Relaxed surfaces of HgSe2 (Pa-3)

Miller indices refer to the conventional cell with roughly a = 6.7 Å. A slab's termination, or an adsorbate's site, needn't be the most stable one. Unless it was free, the lattice is the bulk crystal's, which may come from another functional.

A (210) slab (16 Hg and 32 Se atoms), relaxed in r2SCAN+rVV10 with the first 20 atoms held:
48
Lattice="6.7288 0 0 0 15.046 0 0 0 25.2644" pbc="T T F"
Se 6.049 3.601 10.367
Se 4.044 11.124 10.367
Hg 3.364 4.514 10.671
Hg 0 12.037 10.671
Se 0.68 5.426 10.976
Se 2.684 12.949 10.976
Se 2.684 1.809 11.264
Se 0.68 9.332 11.264
Hg 0 1.505 12.176
Hg 3.364 9.028 12.176
Se 4.044 1.2 13.088
Se 6.049 8.723 13.088
Se 4.044 5.106 13.376
Se 6.049 12.629 13.376
Hg 0 6.018 13.681
Hg 3.364 13.541 13.681
Se 2.684 6.931 13.985
Se 0.68 14.454 13.985
Se 0.68 3.313 14.273
Se 2.684 10.836 14.273
Se 1.289 4.259 6.543
Se 2.075 11.782 6.543
Se 4.076 1.83 7.113
Se 6.017 9.353 7.113
Hg 6.657 2.473 7.705
Se 3.301 4.003 7.691
Hg 3.436 9.996 7.705
Se 0.064 11.526 7.691
Se 2.634 7.518 8.232
Se 0.73 15.041 8.232
Hg 3.377 0.175 9.171
Hg 6.716 7.698 9.171
Se 4.082 7.129 10.06
Se 6.011 14.652 10.06
Hg 3.311 3.477 15.497
Hg 0.053 11 15.497
Se 6.074 2.707 16.137
Se 4.019 10.23 16.137
Se 5.834 7.045 16.428
Se 4.259 14.568 16.428
Hg 2.837 7.487 16.724
Hg 0.527 15.01 16.724
Se 2.825 1.245 17.173
Hg 0.434 4.905 17.192
Se 0.54 8.768 17.173
Hg 2.931 12.428 17.192
Se 2.92 5.061 17.744
Se 0.444 12.584 17.744

A (210) slab (16 Hg and 32 Se atoms), relaxed in r2SCAN+rVV10 with the first 22 atoms held:
48
Lattice="6.7288 0 0 0 15.046 0 0 0 26.1768" pbc="T T F"
Se 4.044 7.219 10.992
Se 6.049 14.742 10.992
Se 6.049 3.601 11.28
Se 4.044 11.124 11.28
Hg 3.364 4.514 11.584
Hg 0 12.037 11.584
Se 0.68 5.426 11.888
Se 2.684 12.949 11.888
Se 2.684 1.809 12.176
Se 0.68 9.332 12.176
Hg 0 1.505 13.088
Hg 3.364 9.028 13.088
Se 4.044 1.2 14.001
Se 6.049 8.723 14.001
Se 4.044 5.106 14.289
Se 6.049 12.629 14.289
Hg 0 6.018 14.593
Hg 3.364 13.541 14.593
Se 2.684 6.931 14.897
Se 0.68 14.454 14.897
Se 0.68 3.313 15.185
Se 2.684 10.836 15.185
Se 1.024 4.263 7.549
Se 3.668 12.605 7.498
Se 3.65 1.543 8.022
Hg 5.859 2.747 8.098
Se 6.198 9.164 8.107
Hg 6.093 13.036 8.077
Hg 3.652 10.176 8.597
Se 0.783 10.962 8.857
Se 0.556 0.137 9.028
Se 2.456 3.305 9.108
Se 2.771 7.673 9.065
Hg 3.23 14.263 9.613
Hg 0.061 7.504 10.152
Hg 3.426 3.028 16.025
Hg 6.594 11.315 16.564
Se 6.135 2.859 17.112
Se 5.821 7.228 17.069
Se 3.92 10.395 17.149
Se 4.147 14.616 17.32
Hg 0.288 0.356 17.58
Se 2.833 1.368 18.07
Hg 2.495 7.786 18.079
Hg 2.728 12.542 18.1
Se 0.286 8.989 18.155
Se 4.388 6.269 18.628
Se 0.304 12.973 18.679

A (100) slab (8 Hg and 16 Se atoms), relaxed in r2SCAN+rVV10 with the first 12 atoms held:
24
Lattice="6.7288 0 0 0 6.7288 0 0 0 25.5933" pbc="T T F"
Se 2.684 2.684 10.434
Se 0.68 6.049 10.434
Hg 3.364 0 11.114
Hg 0 3.364 11.114
Se 6.049 0.68 11.795
Se 4.044 4.044 11.795
Se 2.684 0.68 13.799
Se 0.68 4.044 13.799
Hg 0 0 14.479
Hg 3.364 3.364 14.479
Se 6.049 2.684 15.159
Se 4.044 6.049 15.159
Se 2.827 0.993 6.942
Se 0.538 4.357 6.942
Hg 0.425 0.476 7.955
Hg 2.939 3.84 7.955
Se 5.972 2.921 8.297
Se 4.121 6.285 8.297
Se 2.608 2.921 17.296
Se 0.757 6.285 17.296
Hg 3.79 0.476 17.638
Hg 6.304 3.84 17.638
Se 6.191 0.993 18.651
Se 3.902 4.357 18.651

A (511) slab (32 Hg and 64 Se atoms), relaxed in r2SCAN+rVV10 with the first 38 atoms held:
96
Lattice="9.5159 0 0 4.758 24.7231 0 0 0 27.3651" pbc="T T F"
Se 2.379 9.809 12.002
Se 9.516 17.222 11.988
Se 3.341 3.935 12.25
Se 3.796 16.297 12.25
Hg 4.758 6.41 12.257
Hg 9.516 6.41 12.257
Se 6.175 8.884 12.264
Hg 7.137 18.771 12.257
Hg 11.895 18.771 12.257
Se 10.478 21.246 12.264
Se 7.137 3.01 12.512
Se 4.758 20.32 12.525
Se 7.137 5.231 13.297
Se 4.758 12.644 13.283
Se 8.554 11.719 13.545
Se 12.857 24.08 13.545
Hg 4.758 1.831 13.552
Hg 9.516 1.831 13.552
Se 1.417 4.306 13.559
Hg 7.137 14.193 13.552
Hg 11.895 14.193 13.552
Se 5.72 16.667 13.559
Se 9.516 15.742 13.82
Se 7.137 23.155 13.807
Se 2.379 0.653 14.592
Se 9.516 8.066 14.578
Se 3.796 7.14 14.84
Hg 2.379 9.615 14.847
Hg 7.137 9.615 14.847
Se 8.099 19.502 14.84
Hg 4.758 21.976 14.847
Hg 9.516 21.976 14.847
Se 10.478 12.089 14.854
Se 10.933 24.45 14.854
Se 4.758 11.163 15.115
Se 11.895 18.576 15.101
Se 4.758 3.487 15.873
Se 11.895 20.797 15.887
Se 12.592 21.839 6.966
Se 7.015 21.022 7.362
Se 7.117 23.286 7.973
Hg 14.027 23.658 8.058
Se 10.689 22.277 8.28
Se 12.602 16.55 8.451
Se 8.623 17.556 8.486
Hg 9.528 19.993 8.712
Hg 5.007 20.134 8.729
Se 12.384 18.73 9.336
Se 3.398 12.735 9.489
Se 8.457 0.75 9.709
Se 6.618 17.732 9.705
Se 7.416 11.998 9.799
Hg 10.386 15.728 9.826
Hg 4.867 15.068 9.902
Se 7.306 14.241 10.561
Hg 7.463 23.772 10.696
Se 7.959 8.299 10.815
Se 11.024 13.304 10.781
Hg 11.565 23.444 10.846
Se 0.92 1.155 10.903
Se 4.707 21.96 10.861
Hg 5.122 11.176 10.988
Se 4.848 0.486 11.101
Se 8.433 21.002 11.15
Se 2.357 7.584 11.174
Hg 9.423 10.562 11.21
Hg 2.302 4.795 16.098
Hg 7.409 5.323 16.059
Hg 4.651 17.368 16.109
Se 6.151 19.887 16.111
Se 5.709 7.525 16.205
Se 3.274 14.893 16.252
Se 8.486 2.817 16.372
Se 9.71 6.751 16.523
Se 7.316 14.185 16.541
Hg 9.765 17.708 16.595
Se 7.189 16.524 16.956
Hg 7.071 0.339 17.336
Hg 2.436 0.844 17.342
Se 4.914 23.985 17.3
Se 10.876 15.293 17.573
Se 8.654 22.725 17.57
Se 4.757 2.082 17.776
Se 0.839 3.208 17.752
Hg 5.229 14.165 18.047
Hg 7.165 20.606 18.593
Hg 12.313 21.306 18.666
Se 3.811 18.816 18.871
Se 9.584 19.164 18.854
Se 10.495 23.178 18.979
Se 5.103 22.594 19.188
Hg 12.297 16.391 19.488
Hg 6.929 16.655 19.843
Se 5.665 19.109 20.29
Se 4.88 15.035 20.412
Se 9.39 17.398 20.4

A (110) slab (24 Hg and 48 Se atoms), relaxed in r2SCAN+rVV10 with the first 28 atoms held:
72
Lattice="9.5159 0 0 0 13.4575 0 0 0 27.9584" pbc="T T F"
Se 4.758 2.684 11.372
Se 4.758 9.413 11.372
Se 7.137 6.049 11.828
Se 7.137 12.777 11.828
Se 1.417 0.68 12.79
Hg 2.379 3.364 12.79
Hg 7.137 3.364 12.79
Se 3.341 6.049 12.79
Se 1.417 7.409 12.79
Hg 2.379 10.093 12.79
Hg 7.137 10.093 12.79
Se 3.341 12.777 12.79
Se 7.137 0.68 13.751
Se 7.137 7.409 13.751
Se 0 4.044 14.207
Se 0 10.773 14.207
Hg 0 0 15.169
Hg 4.758 0 15.169
Se 3.796 2.684 15.169
Se 5.72 4.044 15.169
Hg 0 6.729 15.169
Hg 4.758 6.729 15.169
Se 3.796 9.413 15.169
Se 5.72 10.773 15.169
Se 0 2.684 16.13
Se 0 9.413 16.13
Se 2.379 6.049 16.586
Se 2.379 12.777 16.586
Se 1.814 6.28 6.864
Se 2.509 12.424 6.999
Se 6.001 6.705 7.544
Se 6.43 0.925 7.69
Se 8.136 5.704 7.671
Se 8.376 13.023 7.661
Hg 7.431 3.265 7.959
Hg 3.32 4.791 8.135
Hg 2.045 10.172 8.056
Se 2.645 0.504 8.769
Se 1.926 7.699 8.771
Hg 7.266 11.094 8.904
Se 4.733 10.761 9.417
Se 5.181 4.238 9.67
Hg 5.535 7.449 9.907
Hg 0.272 0.146 10.138
Hg 4.895 0.106 10.32
Se 1.15 3.88 10.294
Se 8.566 9.39 10.432
Se 8.683 2.619 10.493
Hg 0.056 6.298 10.62
Se 0.904 10.866 10.593
Se 6.231 0.772 17.387
Hg 7.104 9.701 17.379
Se 7.966 5.985 17.469
Se 8.098 12.77 17.538
Hg 2.276 3.458 17.611
Se 5.992 7.262 17.628
Hg 6.846 3.512 17.828
Hg 1.594 10.805 18.041
Se 1.946 7.59 18.297
Se 2.42 0.663 18.543
Hg 9.41 1.02 19.059
Se 4.481 3.878 19.21
Se 5.216 11.058 19.198
Hg 3.823 8.138 19.811
Hg 5.106 0.083 19.912
Hg 9.197 6.644 20.014
Se 8.275 2.935 20.296
Se 0.693 4.31 20.271
Se 8.512 9.087 20.302
Se 1.142 10.073 20.41
Se 4.589 2.327 20.972
Se 5.339 9.614 21.086
